Relaxed structures from a DFT study of atomic Zn adsorbed on Ru(0001) precovered with 11.8 O per nm²

They can include metastable forms and reference structures, such as a clean host or a free molecule. Learned potentials proposed many of the starting structures, and made any amorphous part.

A slab (O12Ru64Zn), relaxed in rev-vdW-DF2 with the first 32 atoms held:
77
Lattice="10.8425 0 0 -5.4212 9.3898 0 0 0 22.5" pbc="T T F"
Ru 0 1.565 6
Ru 2.711 1.565 6
Ru 5.421 1.565 6
Ru 8.132 1.565 6
Ru -1.355 3.912 6
Ru 1.355 3.912 6
Ru 4.066 3.912 6
Ru 6.777 3.912 6
Ru -2.711 6.26 6
Ru 0 6.26 6
Ru 2.711 6.26 6
Ru 5.421 6.26 6
Ru -4.066 8.607 6
Ru -1.355 8.607 6
Ru 1.355 8.607 6
Ru 4.066 8.607 6
Ru 1.355 0.783 8.138
Ru 4.066 0.783 8.138
Ru 6.777 0.783 8.138
Ru 9.487 0.783 8.138
Ru 0 3.13 8.138
Ru 2.711 3.13 8.138
Ru 5.421 3.13 8.138
Ru 8.132 3.13 8.138
Ru -1.355 5.477 8.138
Ru 1.355 5.477 8.138
Ru 4.066 5.477 8.138
Ru 6.777 5.477 8.138
Ru -2.711 7.825 8.138
Ru 0 7.825 8.138
Ru 2.711 7.825 8.138
Ru 5.421 7.825 8.138
Ru 2.703 6.281 10.248
Ru 1.371 8.599 10.248
Ru 4.044 8.604 10.248
Ru -0.006 1.583 10.254
Ru 2.703 1.57 10.332
Ru 5.413 1.585 10.254
Ru 8.125 1.57 10.305
Ru -1.343 3.906 10.252
Ru 1.337 3.909 10.254
Ru 4.079 3.904 10.252
Ru 6.758 3.911 10.254
Ru -2.718 6.277 10.254
Ru -0.008 6.263 10.305
Ru 5.413 6.265 10.307
Ru -4.052 8.601 10.252
Ru -1.377 8.605 10.254
Ru 6.805 0.792 12.42
Ru 9.456 0.797 12.422
Ru 8.134 3.109 12.423
Ru -1.335 5.486 12.423
Ru 1.327 5.498 12.422
Ru 4.09 5.492 12.422
Ru 6.754 5.49 12.425
Ru 0.006 7.796 12.42
Ru 5.421 7.797 12.422
Ru 1.354 0.776 12.468
Ru 4.067 0.782 12.463
Ru -0.004 3.132 12.465
Ru 2.715 3.135 12.468
Ru 5.418 3.133 12.466
Ru -2.715 7.827 12.466
Ru 2.707 7.827 12.45
O -0.053 1.56 13.682
O 5.478 1.559 13.681
O -1.366 3.918 13.661
O 6.791 3.917 13.653
O 1.333 3.962 13.682
O 4.094 3.964 13.694
O -2.708 6.245 13.653
O 2.712 6.257 13.651
O -4.097 8.558 13.694
O -1.322 8.561 13.681
O 1.353 8.609 13.659
O 4.07 8.608 13.651
Zn 2.706 1.568 14.612

A slab (O12Ru64Zn), relaxed in rev-vdW-DF2 with the first 32 atoms held:
77
Lattice="10.8425 0 0 -5.4212 9.3898 0 0 0 22.5" pbc="T T F"
Ru 0 1.565 6
Ru 2.711 1.565 6
Ru 5.421 1.565 6
Ru 8.132 1.565 6
Ru -1.355 3.912 6
Ru 1.355 3.912 6
Ru 4.066 3.912 6
Ru 6.777 3.912 6
Ru -2.711 6.26 6
Ru 0 6.26 6
Ru 2.711 6.26 6
Ru 5.421 6.26 6
Ru -4.066 8.607 6
Ru -1.355 8.607 6
Ru 1.355 8.607 6
Ru 4.066 8.607 6
Ru 1.355 0.783 8.138
Ru 4.066 0.783 8.138
Ru 6.777 0.783 8.138
Ru 9.487 0.783 8.138
Ru 0 3.13 8.138
Ru 2.711 3.13 8.138
Ru 5.421 3.13 8.138
Ru 8.132 3.13 8.138
Ru -1.355 5.477 8.138
Ru 1.355 5.477 8.138
Ru 4.066 5.477 8.138
Ru 6.777 5.477 8.138
Ru -2.711 7.825 8.138
Ru 0 7.825 8.138
Ru 2.711 7.825 8.138
Ru 5.421 7.825 8.138
Ru 2.703 6.281 10.248
Ru 1.371 8.598 10.247
Ru 4.044 8.604 10.248
Ru -0.006 1.582 10.254
Ru 2.703 1.569 10.331
Ru 5.412 1.585 10.255
Ru 8.125 1.57 10.305
Ru -1.343 3.905 10.252
Ru 1.337 3.909 10.254
Ru 4.08 3.903 10.252
Ru 6.758 3.911 10.254
Ru -2.718 6.277 10.254
Ru -0.008 6.263 10.305
Ru 5.413 6.264 10.307
Ru -4.051 8.6 10.252
Ru -1.377 8.605 10.255
Ru 6.805 0.792 12.42
Ru 9.456 0.796 12.422
Ru 8.135 3.108 12.423
Ru -1.335 5.485 12.423
Ru 1.328 5.497 12.422
Ru 4.09 5.491 12.422
Ru 6.755 5.49 12.425
Ru 0.006 7.795 12.42
Ru 5.421 7.797 12.422
Ru 1.354 0.776 12.468
Ru 4.068 0.782 12.464
Ru -0.003 3.131 12.465
Ru 2.716 3.135 12.467
Ru 5.418 3.133 12.467
Ru -2.715 7.826 12.467
Ru 2.708 7.827 12.45
O -0.054 1.559 13.682
O 5.479 1.559 13.682
O -1.365 3.918 13.661
O 6.791 3.917 13.653
O 1.334 3.961 13.682
O 4.094 3.963 13.694
O -2.708 6.245 13.654
O 2.712 6.256 13.651
O -4.096 8.558 13.694
O -1.321 8.56 13.681
O 1.353 8.608 13.659
O 4.07 8.607 13.651
Zn 2.707 1.567 14.609

A slab (O12Ru64Zn), relaxed in rev-vdW-DF2 with the first 32 atoms held:
77
Lattice="10.8425 0 0 -5.4212 9.3898 0 0 0 22.5" pbc="T T F"
Ru 0 1.565 6
Ru 2.711 1.565 6
Ru 5.421 1.565 6
Ru 8.132 1.565 6
Ru -1.355 3.912 6
Ru 1.355 3.912 6
Ru 4.066 3.912 6
Ru 6.777 3.912 6
Ru -2.711 6.26 6
Ru 0 6.26 6
Ru 2.711 6.26 6
Ru 5.421 6.26 6
Ru -4.066 8.607 6
Ru -1.355 8.607 6
Ru 1.355 8.607 6
Ru 4.066 8.607 6
Ru 1.355 0.783 8.138
Ru 4.066 0.783 8.138
Ru 6.777 0.783 8.138
Ru 9.487 0.783 8.138
Ru 0 3.13 8.138
Ru 2.711 3.13 8.138
Ru 5.421 3.13 8.138
Ru 8.132 3.13 8.138
Ru -1.355 5.477 8.138
Ru 1.355 5.477 8.138
Ru 4.066 5.477 8.138
Ru 6.777 5.477 8.138
Ru -2.711 7.825 8.138
Ru 0 7.825 8.138
Ru 2.711 7.825 8.138
Ru 5.421 7.825 8.138
Ru 4.067 3.912 10.248
Ru -0.008 1.586 10.258
Ru 2.704 1.567 10.313
Ru 5.415 1.57 10.25
Ru 8.129 1.566 10.312
Ru -1.346 3.903 10.257
Ru 1.339 3.908 10.259
Ru 6.769 3.915 10.25
Ru -2.721 6.279 10.259
Ru -0.005 6.263 10.311
Ru 2.706 6.276 10.258
Ru 5.415 6.264 10.313
Ru -4.05 8.598 10.255
Ru -1.377 8.607 10.259
Ru 1.368 8.604 10.257
Ru 4.044 8.603 10.258
Ru 1.373 0.79 12.427
Ru 4.042 0.805 12.429
Ru 6.799 0.802 12.426
Ru 9.468 0.794 12.431
Ru 2.721 3.101 12.426
Ru 5.419 3.131 12.417
Ru 8.127 3.1 12.426
Ru -1.339 5.485 12.423
Ru 1.337 5.489 12.426
Ru 4.096 5.484 12.426
Ru 6.746 5.488 12.429
Ru 0.002 7.807 12.423
Ru 5.423 7.806 12.427
Ru -0.003 3.134 12.457
Ru -2.711 7.825 12.457
Ru 2.706 7.826 12.457
O 1.374 3.911 13.649
O 2.721 6.246 13.65
O 0.002 1.556 13.658
O 5.423 1.6 13.727
O -1.371 3.913 13.655
O 4.1 3.893 13.732
O 6.748 3.894 13.726
O -2.714 6.246 13.652
O -4.072 8.611 13.664
O -1.344 8.618 13.651
O 1.347 8.621 13.655
O 4.075 8.61 13.658
Zn 5.432 3.124 15.332

A slab (O12Ru64Zn), relaxed in rev-vdW-DF2 with the first 32 atoms held:
77
Lattice="10.8425 0 0 -5.4212 9.3898 0 0 0 22.5" pbc="T T F"
Ru 0 1.565 6
Ru 2.711 1.565 6
Ru 5.421 1.565 6
Ru 8.132 1.565 6
Ru -1.355 3.912 6
Ru 1.355 3.912 6
Ru 4.066 3.912 6
Ru 6.777 3.912 6
Ru -2.711 6.26 6
Ru 0 6.26 6
Ru 2.711 6.26 6
Ru 5.421 6.26 6
Ru -4.066 8.607 6
Ru -1.355 8.607 6
Ru 1.355 8.607 6
Ru 4.066 8.607 6
Ru 1.355 0.783 8.138
Ru 4.066 0.783 8.138
Ru 6.777 0.783 8.138
Ru 9.487 0.783 8.138
Ru 0 3.13 8.138
Ru 2.711 3.13 8.138
Ru 5.421 3.13 8.138
Ru 8.132 3.13 8.138
Ru -1.355 5.477 8.138
Ru 1.355 5.477 8.138
Ru 4.066 5.477 8.138
Ru 6.777 5.477 8.138
Ru -2.711 7.825 8.138
Ru 0 7.825 8.138
Ru 2.711 7.825 8.138
Ru 5.421 7.825 8.138
Ru 1.344 3.908 10.23
Ru 4.077 3.91 10.248
Ru -2.716 6.274 10.244
Ru 2.706 6.273 10.248
Ru -4.055 8.599 10.24
Ru -0.007 1.571 10.298
Ru 2.708 1.567 10.304
Ru 5.413 1.578 10.267
Ru 8.124 1.579 10.26
Ru -1.359 3.91 10.256
Ru 6.768 3.904 10.268
Ru -0.007 6.266 10.312
Ru 5.414 6.267 10.309
Ru -1.377 8.603 10.25
Ru 1.365 8.606 10.271
Ru 4.052 8.6 10.251
Ru 1.333 0.828 12.43
Ru 9.494 0.815 12.423
Ru 0.039 3.109 12.405
Ru 2.693 3.129 12.417
Ru -1.337 5.501 12.418
Ru 1.334 5.498 12.428
Ru 4.085 5.5 12.432
Ru 6.757 5.5 12.421
Ru -0.005 7.793 12.419
Ru 5.415 7.821 12.396
Ru 4.057 0.795 12.451
Ru 6.78 0.795 12.514
Ru 5.394 3.146 12.475
Ru 8.156 3.119 12.483
Ru -2.709 7.817 12.455
Ru 2.711 7.798 12.461
O -1.274 3.926 13.645
O -4.11 8.616 13.642
O 4.111 8.614 13.646
O 5.374 1.583 13.71
O 8.204 1.563 13.72
O 1.333 3.919 13.683
O 4.047 3.947 13.677
O 6.756 3.965 13.664
O 2.716 6.242 13.678
O -2.718 6.251 13.669
O 1.329 8.544 13.67
O -1.342 8.584 13.669
Zn 2.365 1.61 14.63

A slab (O12Ru64Zn), relaxed in rev-vdW-DF2 with the first 32 atoms held:
77
Lattice="10.8425 0 0 -5.4212 9.3898 0 0 0 22.5" pbc="T T F"
Ru 0 1.565 6
Ru 2.711 1.565 6
Ru 5.421 1.565 6
Ru 8.132 1.565 6
Ru -1.355 3.912 6
Ru 1.355 3.912 6
Ru 4.066 3.912 6
Ru 6.777 3.912 6
Ru -2.711 6.26 6
Ru 0 6.26 6
Ru 2.711 6.26 6
Ru 5.421 6.26 6
Ru -4.066 8.607 6
Ru -1.355 8.607 6
Ru 1.355 8.607 6
Ru 4.066 8.607 6
Ru 1.355 0.783 8.138
Ru 4.066 0.783 8.138
Ru 6.777 0.783 8.138
Ru 9.487 0.783 8.138
Ru 0 3.13 8.138
Ru 2.711 3.13 8.138
Ru 5.421 3.13 8.138
Ru 8.132 3.13 8.138
Ru -1.355 5.477 8.138
Ru 1.355 5.477 8.138
Ru 4.066 5.477 8.138
Ru 6.777 5.477 8.138
Ru -2.711 7.825 8.138
Ru 0 7.825 8.138
Ru 2.711 7.825 8.138
Ru 5.421 7.825 8.138
Ru 8.137 1.564 10.245
Ru 6.777 3.924 10.247
Ru -2.72 6.255 10.247
Ru 0.004 6.257 10.245
Ru -0.008 1.564 10.265
Ru 2.697 1.574 10.272
Ru 5.419 1.564 10.266
Ru -1.363 3.918 10.314
Ru 1.353 3.921 10.265
Ru 4.048 3.918 10.259
Ru 2.698 6.25 10.261
Ru 5.422 6.26 10.3
Ru -4.08 8.621 10.259
Ru -1.355 8.611 10.266
Ru 1.345 8.614 10.262
Ru 4.069 8.624 10.261
Ru 4.112 0.757 12.377
Ru 6.731 0.765 12.379
Ru -0.032 3.15 12.428
Ru 5.414 3.117 12.409
Ru 8.13 3.132 12.413
Ru -1.356 5.48 12.413
Ru -2.702 7.839 12.409
Ru 2.694 7.835 12.399
Ru -0.007 7.874 12.379
Ru 1.367 0.771 12.489
Ru 9.461 0.801 12.47
Ru 2.728 3.127 12.489
Ru 1.327 5.493 12.47
Ru 4.056 5.473 12.497
Ru 6.809 5.46 12.474
Ru 5.421 7.837 12.498
O 2.807 1.511 13.665
O -0.037 1.622 13.682
O 8.05 1.567 13.654
O 1.289 3.917 13.682
O 4.103 3.862 13.702
O 6.8 3.855 13.671
O -2.647 6.27 13.67
O -0.042 6.331 13.654
O 2.66 6.321 13.678
O 5.438 6.252 13.675
O -4.003 8.602 13.702
O 3.989 8.622 13.678
Zn 0.016 9.381 14.508
